Relaxed crystal structures

Ba6Si (P-3m1), relaxed in r2SCAN:
{"group": "P-3m1", "cell": {"a": 5.003, "c": 19.782}, "sites": [["Ba", "2c", 0, 0, 0.2341], ["Ba", "2d", "1/3", "2/3", 0.0753], ["Ba", "2d", "1/3", "2/3", 0.5902], ["Si", "1a", 0, 0, 0]]}

Ba6Si (P-62m), relaxed in r2SCAN:
{"group": "P-62m", "cell": {"a": 8.964, "c": 5.424}, "sites": [["Ba", "3f", 0.3689, 0, 0], ["Ba", "3g", 0.7266, 0, 0.5], ["Si", "1a", 0, 0, 0]]}

Ba6Si (Pbcm), relaxed in r2SCAN:
{"group": "Pbcm", "cell": {"a": 7.846, "b": 8.685, "c": 23.094}, "sites": [["Ba", "4c", 0.0917, 0.25, 0], ["Ba", "8e", 0.5925, 0.1133, 0.091], ["Ba", "8e", 0.0651, 0.9464, 0.1663], ["Ba", "4d", 0.5863, 0.8184, 0.25], ["Si", "4d", 0.193, 0.6534, 0.25]]}

Ba6Si (P21/m), relaxed in r2SCAN:
{"group": "P2_1/m", "cell": {"a": 58.033, "b": 5.172, "c": 10.22, "beta": 90.16}, "sites": [["Si", "2e", 0.889, 0.25, 0.3882], ["Si", "2e", 0.9626, 0.25, 0.1038], ["Si", "2e", 0.0365, 0.25, 0.3925], ["Si", "2e", 0.1136, 0.25, 0.1155], ["Ba", "2e", 0.863, 0.25, 0.686], ["Ba", "2e", 0.8691, 0.25, 0.087], ["Ba", "2e", 0.9301, 0.25, 0.8318], ["Ba", "2e", 0.9475, 0.25, 0.4142], ["Ba", "2e", 0.0038, 0.25, 0.6696], ["Ba", "2e", 0.0208, 0.25, 0.0803], ["Ba", "2e", 0.08, 0.25, 0.8377], ["Ba", "2e", 0.0938, 0.25, 0.4298], ["Ba", "2e", 0.1567, 0.25, 0.6284], ["Ba", "2e", 0.1744, 0.25, 0.1141], ["Ba", "2e", 0.2562, 0.25, 0.1349], ["Ba", "2e", 0.2609, 0.25, 0.645], ["Ba", "2e", 0.3466, 0.25, 0.1379], ["Ba", "2e", 0.3462, 0.25, 0.6375], ["Ba", "2e", 0.4341, 0.25, 0.1302], ["Ba", "2e", 0.4342, 0.25, 0.6291], ["Ba", "2e", 0.522, 0.25, 0.123], ["Ba", "2e", 0.5219, 0.25, 0.6237], ["Ba", "2e", 0.6096, 0.25, 0.1167], ["Ba", "2e", 0.6099, 0.25, 0.6168], ["Ba", "2e", 0.6974, 0.25, 0.1035], ["Ba", "2e", 0.6979, 0.25, 0.6117], ["Ba", "2e", 0.7869, 0.25, 0.1441], ["Ba", "2e", 0.7865, 0.25, 0.5961]]}

Ba6Si (P21/c), relaxed in r2SCAN:
{"group": "P2_1/c", "cell": {"a": 45.64, "b": 7.928, "c": 8.595, "beta": 92.73}, "sites": [["Ba", "4e", 0.01, 0.3103, 0.1737], ["Ba", "4e", 0.0655, 0.878, 0.0694], ["Ba", "4e", 0.0979, 0.301, 0.2432], ["Ba", "4e", 0.1382, 0.8581, 0.4001], ["Ba", "4e", 0.1835, 0.3134, 0.2623], ["Ba", "4e", 0.2162, 0.8476, 0.1057], ["Ba", "4e", 0.2653, 0.3365, 0.9893], ["Ba", "4e", 0.306, 0.8313, 0.8519], ["Ba", "4e", 0.3503, 0.3323, 0.7181], ["Ba", "4e", 0.3925, 0.8318, 0.5847], ["Ba", "4e", 0.4357, 0.3317, 0.4508], ["Ba", "4e", 0.4785, 0.8315, 0.3171], ["Si", "4e", 0.057, 0.4905, 0.9377], ["Si", "4e", 0.1407, 0.4606, 0.5428]]}

Ba6Si (R-3), relaxed in r2SCAN:
{"group": "R-3", "cell": {"a": 8.04, "c": 23.492}, "sites": [["Si", "3a", 0, 0, 0], ["Ba", "18f", 0.322, 0.3241, 0.0824]]}

Ba6Si (Cmcm), relaxed in r2SCAN:
{"group": "Cmcm", "cell": {"a": 4.868, "b": 15.367, "c": 20.754}, "sites": [["Ba", "4a", 0, 0, 0], ["Ba", "8f", 0, 0.2932, 0.0894], ["Ba", "8f", 0, 0.5994, 0.1616], ["Ba", "4c", 0, 0.8608, 0.25], ["Si", "4c", 0, 0.2011, 0.25]]}

Ba6Si (P21/m), relaxed in r2SCAN:
{"group": "P2_1/m", "cell": {"a": 29.8, "b": 5.089, "c": 10.198, "beta": 91.69}, "sites": [["Si", "2e", 0.0774, 0.25, 0.118], ["Si", "2e", 0.9265, 0.25, 0.3849], ["Ba", "2e", 0.013, 0.25, 0.8401], ["Ba", "2e", 0.0384, 0.25, 0.4272], ["Ba", "2e", 0.1612, 0.25, 0.6338], ["Ba", "2e", 0.1992, 0.25, 0.1115], ["Ba", "2e", 0.8778, 0.25, 0.6868], ["Ba", "2e", 0.8869, 0.25, 0.0821], ["Ba", "2e", 0.3625, 0.25, 0.1358], ["Ba", "2e", 0.3745, 0.25, 0.6104], ["Ba", "2e", 0.5496, 0.25, 0.1132], ["Ba", "2e", 0.5379, 0.25, 0.6426], ["Ba", "2e", 0.7212, 0.25, 0.1474], ["Ba", "2e", 0.7265, 0.25, 0.6025]]}

Ba6Si (P-1), relaxed in r2SCAN:
{"group": "P-1", "cell": {"a": 29.593, "b": 10.606, "c": 9.86, "alpha": 90.09, "beta": 90.45, "gamma": 91.63}, "sites": [["Si", "2i", 0.0805, 0.1304, 0.1103], ["Si", "2i", 0.0795, 0.6319, 0.1083], ["Si", "2i", 0.9267, 0.1186, 0.3923], ["Si", "2i", 0.9285, 0.6181, 0.3919], ["Ba", "2i", 0.0145, 0.1274, 0.8374], ["Ba", "2i", 0.0139, 0.6243, 0.8363], ["Ba", "2i", 0.0399, 0.1282, 0.4245], ["Ba", "2i", 0.0402, 0.6284, 0.4223], ["Ba", "2i", 0.171, 0.1294, 0.623], ["Ba", "2i", 0.1647, 0.6406, 0.6257], ["Ba", "2i", 0.2007, 0.1355, 0.1102], ["Ba", "2i", 0.1939, 0.6448, 0.1091], ["Ba", "2i", 0.8765, 0.1138, 0.689], ["Ba", "2i", 0.8766, 0.619, 0.6876], ["Ba", "2i", 0.8863, 0.1147, 0.0896], ["Ba", "2i", 0.8847, 0.6189, 0.0928], ["Ba", "2i", 0.2845, 0.8681, 0.3761], ["Ba", "2i", 0.2843, 0.8716, 0.8629], ["Ba", "2i", 0.2721, 0.4131, 0.3799], ["Ba", "2i", 0.2721, 0.4114, 0.8583], ["Ba", "2i", 0.3599, 0.1717, 0.1222], ["Ba", "2i", 0.3584, 0.1671, 0.6215], ["Ba", "2i", 0.3765, 0.6073, 0.1216], ["Ba", "2i", 0.3793, 0.607, 0.6223], ["Ba", "2i", 0.4442, 0.9124, 0.3734], ["Ba", "2i", 0.4443, 0.9122, 0.8741], ["Ba", "2i", 0.4678, 0.3471, 0.3751], ["Ba", "2i", 0.4682, 0.3478, 0.8734]]}

Ba6Si (P21/c), relaxed in r2SCAN:
{"group": "P2_1/c", "cell": {"a": 46.425, "b": 7.767, "c": 8.764, "beta": 98.51}, "sites": [["Ba", "4e", 0.021, 0.3216, 0.1877], ["Ba", "4e", 0.0585, 0.8463, 0.0936], ["Ba", "4e", 0.1069, 0.3205, 0.2509], ["Ba", "4e", 0.137, 0.8236, 0.4351], ["Ba", "4e", 0.1856, 0.3464, 0.592], ["Ba", "4e", 0.2213, 0.8264, 0.4858], ["Ba", "4e", 0.2618, 0.3425, 0.3587], ["Ba", "4e", 0.3081, 0.8321, 0.2754], ["Ba", "4e", 0.3498, 0.3235, 0.1447], ["Ba", "4e", 0.3932, 0.8266, 0.034], ["Ba", "4e", 0.4357, 0.326, 0.9194], ["Ba", "4e", 0.4786, 0.8263, 0.8066], ["Si", "4e", 0.0642, 0.4479, 0.9345], ["Si", "4e", 0.1798, 0.947, 0.7508]]}

Ba6Si (P21/m), relaxed in r2SCAN:
{"group": "P2_1/m", "cell": {"a": 10.178, "b": 5.191, "c": 43.545, "beta": 95.06}, "sites": [["Ba", "2e", 0.035, 0.25, 0.2352], ["Ba", "2e", 0.0481, 0.25, 0.9272], ["Ba", "2e", 0.0792, 0.25, 0.3527], ["Ba", "2e", 0.1161, 0.25, 0.4707], ["Ba", "2e", 0.1301, 0.25, 0.1312], ["Ba", "2e", 0.1513, 0.25, 0.588], ["Ba", "2e", 0.1902, 0.25, 0.7063], ["Ba", "2e", 0.264, 0.25, 0.8267], ["Ba", "2e", 0.4237, 0.25, 0.0275], ["Ba", "2e", 0.554, 0.25, 0.2354], ["Ba", "2e", 0.5805, 0.25, 0.3538], ["Ba", "2e", 0.6161, 0.25, 0.4707], ["Ba", "2e", 0.6215, 0.25, 0.9048], ["Ba", "2e", 0.653, 0.25, 0.588], ["Ba", "2e", 0.664, 0.25, 0.8138], ["Ba", "2e", 0.6886, 0.25, 0.7055], ["Ba", "2e", 0.6901, 0.25, 0.1003], ["Ba", "2e", 0.8376, 0.25, 0.0056], ["Si", "2e", 0.1259, 0.25, 0.0529], ["Si", "2e", 0.3688, 0.25, 0.9517], ["Si", "2e", 0.4752, 0.25, 0.1525]]}
